Relaxed point defects in AgSPHF (P21/c)

Each is one defect in a periodic cell, named by the atoms that it adds and removes. Nearby atoms may have rearranged, and its site needn't be the most stable one. Unless it was free, the lattice is the bulk crystal's, which may come from another functional.

Pd in place of one Ag atom (Ag15F16H16P16PdS16, charge +1), relaxed in HSE06:
80
Lattice="2.4831 8.032 -7.7636 -2.4831 8.032 7.7636 8.6597 0 7.6901" pbc="T T T"
Ag 2.462 10.573 -4.292
H 2.932 7.202 -3.912
P 4.651 9.849 -3.487
F 4.34 8.808 -2.318
S 0.921 10.392 -2.028
S 0.571 6.884 -1.592
H 2.923 5.374 -1.505
S 6.264 6.787 -1.23
Ag 7.077 9.217 -0.876
Pd 1.891 8.635 -0.745
Ag 1.125 1.382 -0.597
P 2.154 6.122 -0.597
F 3.706 11.262 -0.628
F 3.75 3.419 -0.537
H 1.654 12.875 0.058
H 1.673 5.141 0.289
P 3.298 10.062 0.308
P 3.183 2.237 0.368
Ag 9.93 6.69 0.537
P 8.83 10.144 0.546
Ag 3.984 7.171 0.678
S 4.968 9.464 1.189
S 10.437 9.12 1.36
F 2.508 10.92 1.364
F 2.752 3.196 1.572
H 8.221 10.736 1.676
F 7.035 7.297 2.012
H 1.668 14.807 2.191
H 1.428 6.78 2.284
S 4.923 5.405 2.401
S -0.425 13.054 2.424
S 5.055 13.222 2.583
S -0.581 4.99 2.817
Ag 5.639 2.882 2.947
P 6.58 6.276 3.145
F 2.768 0.724 3.299
P 1.124 14.126 3.299
F 2.675 8.709 3.441
Ag -0.069 10.593 3.419
P 1.082 6.082 3.46
Ag 5.996 10.962 3.489
Ag 8.677 5.292 3.946
H 8.299 8.686 3.903
H 0.467 7.173 4.102
F 6.027 7.396 4.121
P 7.497 1.993 4.282
P 2.07 9.869 4.344
Ag 3.072 5.237 4.575
Ag 2.987 13.265 4.61
P 7.844 9.761 4.689
S 3.777 2.796 4.992
S 3.71 10.819 5.049
S 9.116 2.983 5.126
H 6.931 1.339 5.398
F 1.656 8.91 5.548
H 7.19 9.009 5.685
F 6.069 5.085 6.036
H 0.216 5.181 6.029
F 5.923 13.012 5.987
S -1.819 6.978 6.435
S 3.84 6.824 6.468
Ag 4.507 9.302 7.008
P -0.191 5.91 7.162
P 5.429 13.89 7.225
P 5.364 5.795 7.271
H 7.194 11.068 7.718
H 6.964 3.283 7.826
F 4.655 4.491 7.827
F 4.847 12.666 8.052
Ag 1.739 6.852 8.316
P 6.413 10.066 8.334
Ag 7.039 6.605 8.803
S 2.354 9.352 8.804
S 7.839 8.917 9.292
H 5.912 10.874 9.374
F 4.34 7.347 9.818
P 4.022 6.377 11.043
H 5.635 8.892 11.478
Ag 6.21 5.902 11.944
F 3.267 7.48 11.893

Pd in place of one Ag atom (Ag15F16H16P16PdS16, atomic moments summing to 0.8 μB), relaxed in HSE06:
80
Lattice="2.4831 8.032 -7.7636 -2.4831 8.032 7.7636 8.6597 0 7.6901" pbc="T T T"
F 5.176 8.742 -4.447
Ag 2.445 10.613 -4.365
H 2.944 7.242 -3.883
P 4.57 9.84 -3.47
F 4.222 8.803 -2.312
H 2.726 5.243 -1.599
S 0.59 6.986 -1.392
S 6.275 6.785 -1.233
Ag 6.978 9.239 -0.806
Pd 1.648 9.079 -0.659
Ag 1.164 1.368 -0.586
F 3.815 3.337 -0.506
P 2.178 5.981 -0.532
F 3.852 11.457 -0.493
H 1.686 12.87 0.031
H 1.557 4.915 0.147
P 3.24 2.173 0.412
P 3.228 10.273 0.356
Ag 3.989 7.024 0.714
S 4.86 9.374 1.14
S 10.444 9.113 1.3
F 2.714 11.196 1.544
F 2.805 3.143 1.602
H 8.327 10.842 1.595
F 7.048 7.217 2.099
H 1.639 14.769 2.211
H 1.5 6.821 2.252
S 4.963 5.332 2.549
S -0.519 13.11 2.524
S -0.543 5.034 2.589
S 5.028 13.258 2.636
Ag 5.709 2.871 3.003
Ag 5.765 10.8 3.194
P 6.604 6.238 3.277
P 1.089 14.134 3.342
P 1.052 6.101 3.378
F 2.648 8.713 3.439
Ag -0.052 10.647 3.359
H 8.276 8.781 3.788
H 0.401 7.183 4.003
F 6.01 7.393 4.191
P 7.573 1.958 4.301
Ag 8.695 5.407 4.252
P 2.039 9.869 4.342
P 7.693 9.873 4.46
Ag 2.985 5.219 4.579
Ag 2.957 13.258 4.646
S 3.707 2.767 5.01
S 3.675 10.802 5.055
S 9.171 2.967 5.159
S 9.341 10.783 5.34
H 7.016 1.281 5.403
F 1.602 8.899 5.531
H 7.155 9.137 5.536
F 5.898 4.958 5.984
F 5.88 12.934 6.032
H 0.34 5.288 6.079
S -1.804 6.952 6.409
S 3.776 6.797 6.493
Ag 4.502 9.254 6.995
P 5.377 5.824 7.219
P -0.173 5.954 7.208
P 5.418 13.874 7.238
H 7.142 11.099 7.564
H 7.003 3.222 7.654
F 4.725 4.597 7.99
F 4.815 12.686 8.106
P 6.362 2.116 8.248
P 6.43 10.089 8.248
Ag 7.463 14.703 8.27
Ag 7.328 6.652 8.406
Ag 1.735 6.824 8.484
S 2.418 9.306 8.876
S 7.934 9.015 9.171
H 5.945 10.905 9.286
F 4.637 7.101 9.95
P 4.177 6.138 11.138
H 5.726 8.877 11.483
F 3.592 7.311 12.036
Ag 6.271 5.319 12.152

Pd in place of one Ag atom (Ag15F16H16P16PdS16, charge -1), relaxed in HSE06:
80
Lattice="2.4831 8.032 -7.7636 -2.4831 8.032 7.7636 8.6597 0 7.6901" pbc="T T T"
Ag 2.357 10.57 -4.125
H 2.975 7.268 -3.922
P 4.532 9.794 -3.364
F 4.321 8.645 -2.29
H 2.873 5.41 -1.736
S 0.755 7.129 -1.37
S 6.357 6.789 -1.265
Pd 1.616 9.501 -1.077
P 2.305 5.992 -0.585
Ag 1.16 1.346 -0.486
Ag 6.829 9.315 -0.519
F 3.808 3.359 -0.394
F 3.952 11.532 -0.212
H 1.63 4.834 -0.147
H 1.681 12.818 -0.054
P 3.133 10.223 0.26
P 3.226 2.181 0.503
P 8.839 10.17 0.595
Ag 4.1 6.841 0.813
S 4.765 9.251 1.136
S 10.435 9.1 1.383
F 2.559 10.954 1.576
F 2.796 3.132 1.708
H 8.442 10.953 1.697
F 7.107 7.098 2.111
H 1.622 14.765 2.147
H 1.58 6.824 2.217
S -0.479 5.025 2.496
S 5.041 5.204 2.594
S -0.536 13.123 2.568
S 4.982 13.279 2.582
Ag 5.572 10.779 2.996
Ag 5.663 2.745 3.182
F 2.658 0.773 3.31
P 1.091 6.094 3.318
P 6.655 6.161 3.319
P 1.105 14.152 3.306
Ag -0.096 10.688 3.433
F 2.583 8.707 3.543
H 8.09 8.853 3.775
H 0.438 7.176 3.943
F 6.005 7.334 4.173
P 7.431 9.962 4.336
Ag 8.733 5.467 4.428
P 1.988 9.897 4.41
P 7.553 1.903 4.47
Ag 2.974 5.195 4.591
Ag 2.995 13.298 4.602
S 3.652 2.752 5.118
S 3.634 10.83 5.097
S 9.024 10.992 5.179
S 9.11 2.991 5.302
H 6.9 9.3 5.461
H 7.082 1.147 5.563
F 1.553 8.959 5.63
F 5.884 4.925 5.999
H 0.339 5.233 5.998
F 5.936 12.916 5.996
S -1.771 6.959 6.351
S 3.813 6.807 6.483
Ag 4.475 9.287 7.026
P -0.167 5.9 7.132
P 5.459 5.893 7.196
P 5.484 13.87 7.194
H 7.017 3.174 7.666
H 7.1 11.073 7.845
F 4.867 4.728 8.104
F 4.875 12.694 8.075
Ag 7.549 6.718 8.197
Ag 7.499 14.722 8.253
Ag 1.717 6.804 8.405
P 6.299 10.078 8.448
S 2.391 9.278 8.943
H 5.721 10.904 9.433
S 7.619 8.937 9.522
F 4.568 7.12 9.811
P 4.146 6.181 11.027
H 5.761 8.891 11.581
F 3.555 7.364 11.911
Ag 6.233 5.39 12.011
